Relaxed structures from a DFT study of these cases:
- an O vacancy with 2 N in place of 2 O beside it near the interface of amorphous HfO2 on amorphous In3GaZn2O8
- an O vacancy near the interface of amorphous HfO2 on amorphous In3GaZn2O8

They can include metastable forms and reference structures, such as a clean host or a free molecule. Learned potentials proposed many of the starting structures, and made any amorphous part.

A periodic cell (Ga10Hf40In30O160Zn20), relaxed in r2SCAN:
260
Lattice="11 0 0 0 11 0 0 0 26.6804" pbc="T T T"
O 4.272 5.695 0.322
In 1.704 9.213 0.281
O 5.061 0.008 0.52
Ga 0.801 4.057 0.727
O 3.448 8.21 0.733
In 9.61 1.772 0.927
O 10.485 5.368 0.915
Zn 5.118 1.905 1.092
O 0.377 7.741 1.139
O 6.926 5.247 1.358
Zn 6.854 7.293 1.369
O 8.809 7.308 1.497
O 7.432 9.64 1.466
O 0.575 2.524 1.824
In 9.604 9.313 1.866
In 4.88 9.463 1.932
O 0.711 10.145 1.929
In 1.895 0.881 2.006
O 1.84 4.965 2.076
In 3.606 6.437 2.123
Zn 7.238 0.372 2.324
In 8.813 5.261 2.291
O 3.555 2.13 2.367
Ga 0.651 6.42 2.442
O 9.251 0.358 2.51
O 6.364 2.212 2.622
O 9.111 3.158 2.63
Zn 6.058 4.154 2.734
O 5.36 7.555 2.738
O 3.176 10.366 2.952
Zn 2.999 3.708 3.317
O 2.065 7.255 3.348
O 4.481 4.989 3.531
O 5.841 10.593 3.559
Zn 4.392 0.878 3.726
O 10.362 5.924 3.686
In 10.97 3.276 3.795
In 1.599 9.211 3.76
O 7.441 5.21 3.946
Zn 7.832 2.345 3.984
O 10.332 9.047 3.974
O 0.773 1.21 4.154
In 10.023 0.097 4.557
In 5.765 6.575 4.626
O 1.786 3.725 4.89
O 7.413 7.961 4.87
O 8.069 0.615 5.006
In 9.444 7.377 5.009
In 6.733 9.836 5.319
O 3.652 1.442 5.372
O 9.656 3.426 5.405
Ga 7.934 4.612 5.642
O 7.001 2.999 5.696
O 3.912 6.923 5.75
O 1.928 9.204 5.83
In 1.664 1.519 6.086
In 2.669 5.258 6.07
O 6.304 5.465 6.337
O 4.808 9.7 6.384
O 10.828 0.242 6.539
O 9.083 5.802 6.501
Ga 3.432 8.464 6.611
Ga 4.306 0.448 6.778
O 10.004 8.218 6.847
Zn 5.457 3.554 6.857
In 7.646 1.411 7.007
Zn 0.455 9.407 7.054
In 10.576 4.028 7.2
O 0.981 5.636 7.222
O 7.427 10.333 7.243
O 5.571 1.57 7.457
O 3.764 4.23 7.481
O 2.739 0.473 7.735
O 0.903 2.485 7.868
Ga 9.38 6.961 8.02
O 9.105 2.446 8.071
Zn 6.523 6.094 8.087
In 10.457 0.834 8.544
O 2.946 8.169 8.464
O 6.367 4.144 8.742
O 9.434 4.976 8.789
Zn 1.49 6.644 8.763
O 7.739 7.46 8.802
O 0.563 9.922 9.002
In 7.014 9.584 9.075
Zn 5.385 1.37 9.422
Zn 2.102 2.269 9.379
In 2.688 10.157 9.378
In 4.346 4.55 9.494
O 10.698 7.262 9.488
O 7.253 1.385 9.737
In 8.011 3.436 9.749
O 5.406 6.425 9.697
O 8.965 10.191 9.724
O 4.843 10.474 9.669
O 3.994 2.569 9.908
O 10.415 4.637 9.872
O 2.64 5.895 10.212
Ga 10.326 9.02 10.177
O 10.438 1.328 10.549
In 3.929 7.529 10.525
O 2.311 0.688 10.717
Ga 9.884 6.15 10.96
O 6.374 9.004 11.035
In 7.018 7.042 11.081
In 8.498 0.706 11.241
O 1.613 3.168 11.157
O 8.14 5.324 11.202
O 9.085 7.834 11.339
O 3.221 9.154 11.566
Ga 5.015 10.182 11.611
Zn 0.766 0.392 11.787
O 8.582 2.826 11.768
In 10.67 3.084 11.856
O 0.04 9.553 11.896
In 3.572 2.03 11.958
O 4.036 4.158 12.096
In 2.081 4.967 12.074
O 5.423 0.936 12.245
O 10.939 5.404 12.267
O 5.272 6.841 12.454
Zn 8.112 4.331 12.945
In 1.504 8.44 12.936
O 8.031 10.672 12.957
O 10.826 1.4 13.188
Ga 4.99 5.195 13.238
In 9.185 8.868 13.167
O 2.271 6.541 13.497
O 2.633 1.035 13.575
O 5.14 9.857 13.603
O 6.42 4.186 13.743
O 1.161 3.884 13.902
Zn 5.849 8.051 13.943
O 7.713 7.666 13.973
O 10.741 7.661 13.958
Hf 6.355 0.42 14.207
O 9.324 4.654 14.402
Hf 0.124 5.705 14.434
Zn 3.4 10.447 14.431
Hf 1.208 2.033 14.723
Zn 9.816 0.693 14.787
O 2.329 8.807 14.823
O 4.354 5.331 14.997
O 5.247 1.961 15.053
O 8.075 0.403 15.374
O 0.523 10.927 15.395
Zn 8.321 6.755 15.527
Hf 3.172 6.979 15.467
O 10.44 2.406 15.688
Hf 5.872 3.924 15.73
O 4.944 7.987 15.663
O 1.558 5.836 15.979
O 5.812 10.758 16.122
O 2.492 2.46 16.215
O 7.541 2.817 16.315
O 7.01 5.467 16.345
O 10.051 6.022 16.266
Hf 9.296 3.915 16.404
O 3.105 10.813 16.351
Hf 1.389 9.743 16.717
Hf 4.376 1.276 16.842
O 7.672 7.97 17.014
Hf 5.835 8.953 17.204
Hf 7.818 0.949 17.315
O 4.74 3.425 17.314
O 2.551 7.843 17.352
O 10.839 8.321 17.398
O 0.123 4.115 17.604
O 9.509 10.704 17.637
Hf 0.652 6.443 17.734
Hf 2.001 3.34 17.926
O 8.636 4.657 18.188
O 5.969 1.291 18.287
O 9.225 2.077 18.275
Hf 7.101 6.035 18.329
Hf 9.055 8.83 18.325
O 5.332 7.395 18.413
O 4.521 9.902 18.531
O 7.246 10.054 18.498
O 1.306 10.681 18.501
O 3.378 1.922 18.668
O 2.192 5.174 18.757
O 0.892 2.136 19.118
Hf 10.485 0.567 19.249
O 5.999 4.841 19.334
Hf 5.261 3.025 19.441
Hf 10.038 3.678 19.442
Hf 3.621 8.151 19.384
O 10.674 5.868 19.515
O 8.36 7.205 19.472
O 1.481 7.708 19.741
O 10.016 9.504 19.988
Hf 5.913 10.708 20.041
Hf 2.513 0.682 20.082
O 6.839 2.442 20.491
O 4.526 1.036 20.715
O 9.826 1.94 20.713
O 8.687 4.51 20.703
Hf 1.524 5.771 20.671
O 3.629 6.583 20.662
O 2.727 9.706 20.726
O 5.101 9.048 20.921
O 0.647 0.182 21.011
O 0.473 3.991 21.041
O 4.293 3.693 21.125
Hf 9.286 6.345 21.152
Hf 0.709 9.076 21.197
O 7.354 10.657 21.377
O 2.299 1.931 21.703
O 0.096 6.973 21.885
Hf 7.499 3.477 21.999
Hf 0.314 2.133 22.097
O 8.016 7.603 22.086
Hf 4.398 5.491 22.223
O 6.405 5.184 22.392
O 2.258 5.631 22.544
Hf 3.91 9.129 22.604
Hf 4.146 2.143 22.65
Hf 8.203 9.515 22.67
O 1.963 8.559 22.816
O 10.22 9.383 22.787
O 4.181 0.032 23.113
O 8.851 5.345 23.056
O 6.187 2.338 23.224
O 8.909 2.59 23.257
O 4.807 7.355 23.27
O 4.027 4.04 23.609
O 0.597 0.661 23.723
O 0.445 3.242 23.809
Hf 7.244 6.574 23.81
Hf 1.334 6.864 23.835
O 8.619 10.907 24.241
O 7.268 8.632 24.265
Hf 9.721 4.189 24.534
O 3.203 1.832 24.559
Hf 7.513 1.677 24.661
Hf 10.505 10.225 24.695
O 6.13 0.159 24.909
O 10.926 5.886 24.902
O 3.756 9.187 24.856
O 5.739 5.778 25.009
O 2.789 6.296 25.033
O 0.585 8.479 25.239
Hf 4.123 0.113 25.276
Hf 1.166 1.872 25.277
O 8.024 3.492 25.444
O 8.406 6.244 25.459
Hf 3.846 4.272 25.585
Hf 4.462 7.354 25.603
Hf 7.286 9.876 26.086
O 10.835 0.537 26.197
O 10.574 3.098 26.17
O 9.287 9.133 26.197
O 5.283 3.067 26.266
O 2.144 3.511 26.273
Zn 6.706 4.593 26.288
Hf 10.008 7.104 26.344
O 2.369 0.272 26.495
O 7.912 0.946 26.622
O 6.011 8.289 26.565
